Relaxed surfaces of SrPbRh (Pnma)

Miller indices refer to the conventional cell with roughly a = 7.7 Å, b = 4.8 Å, c = 8.2 Å. A slab's termination, or an adsorbate's site, needn't be the most stable one. Unless it was free, the lattice is the bulk crystal's, which may come from another functional.

A (101) slab (8 Pb, 8 Rh and 8 Sr atoms), relaxed in r2SCAN with the first 12 atoms held:
24
Lattice="4.6961 0 0 0 11.2911 0 0 0 24.8769" pbc="T T F"
Pb 1.174 1.698 10.112
Rh 3.522 7.811 10.169
Pb 1.174 6.453 10.939
Sr 3.522 4.01 11.278
Rh 3.522 0.83 11.409
Sr 1.174 9.905 11.547
Sr 3.522 7.447 13.33
Rh 1.174 5.23 13.468
Sr 1.174 2.05 13.598
Pb 3.522 10.898 13.938
Rh 1.174 9.541 14.708
Pb 3.522 4.362 14.765
Sr 3.522 2.165 7.632
Sr 1.174 8.09 7.937
Rh 1.174 11.217 8.122
Pb 3.522 5.599 8.311
Rh 1.174 4.315 9.039
Pb 3.522 10.347 9.091
Rh 3.522 1.746 15.838
Pb 1.174 7.004 15.786
Pb 1.174 0.461 16.566
Rh 3.522 6.134 16.754
Sr 3.522 9.262 16.94
Sr 1.174 3.895 17.245

A (210) slab (16 Pb, 16 Rh and 16 Sr atoms), relaxed in r2SCAN:
48
Lattice="8.2721 0 0 0 12.1358 0 0 0 26.3197" pbc="T T F"
Sr 5.73 5.643 8.028
Sr 6.678 11.71 8.028
Rh 7.232 3.006 8.218
Rh 5.176 9.074 8.218
Pb 4.655 2.357 8.504
Pb 7.753 8.425 8.504
Pb 0.741 4.936 8.829
Pb 3.395 11.004 8.829
Sr 1.456 1.644 9.276
Sr 2.68 7.712 9.276
Rh 3.285 4.379 9.739
Rh 0.851 10.447 9.739
Rh 4.996 0.486 10.58
Rh 7.412 6.554 10.58
Sr 6.778 3.25 11.103
Sr 5.63 9.318 11.103
Pb 4.788 5.959 11.451
Pb 7.62 12.027 11.451
Pb 3.536 2.555 11.874
Pb 0.6 8.622 11.874
Sr 1.526 5.283 12.275
Sr 2.61 11.351 12.275
Rh 0.902 1.913 12.63
Rh 3.234 7.981 12.63
Rh 5.038 4.155 13.69
Rh 7.37 10.223 13.69
Sr 5.662 0.784 14.045
Sr 6.746 6.852 14.045
Pb 7.672 3.513 14.446
Pb 4.736 9.581 14.446
Pb 0.652 0.109 14.868
Pb 3.484 6.177 14.868
Sr 2.642 2.818 15.217
Sr 1.494 8.886 15.217
Rh 0.86 5.582 15.74
Rh 3.276 11.65 15.74
Rh 7.421 1.689 16.581
Rh 4.987 7.757 16.581
Sr 5.592 4.423 17.044
Sr 6.816 10.491 17.044
Pb 4.877 1.132 17.491
Pb 7.531 7.199 17.491
Pb 0.519 3.711 17.816
Pb 3.617 9.779 17.816
Rh 3.096 3.061 18.102
Rh 1.04 9.129 18.102
Sr 1.594 0.425 18.292
Sr 2.542 6.493 18.292

A (100) slab (8 Pb, 8 Rh and 8 Sr atoms), relaxed in r2SCAN:
24
Lattice="4.6961 0 0 0 8.2721 0 0 0 30.4044" pbc="T T F"
Sr 1.174 2.557 7.839
Pb 1.174 7.534 8.714
Rh 3.522 0.893 9.153
Rh 1.174 4.993 9.835
Pb 3.522 3.529 10.091
Sr 3.522 6.727 11.136
Sr 1.174 1.478 11.548
Pb 1.174 4.736 12.604
Rh 3.522 3.219 12.957
Rh 1.174 7.362 13.598
Pb 3.522 0.602 13.989
Sr 3.522 5.638 15.021
Sr 1.174 2.634 15.383
Pb 1.174 7.67 16.415
Rh 3.522 0.91 16.807
Rh 1.174 5.053 17.447
Pb 3.522 3.536 17.8
Sr 3.522 6.794 18.857
Sr 1.174 1.545 19.268
Pb 1.174 4.743 20.314
Rh 3.522 3.279 20.569
Rh 1.174 7.379 21.251
Pb 3.522 0.738 21.69
Sr 3.522 5.715 22.566
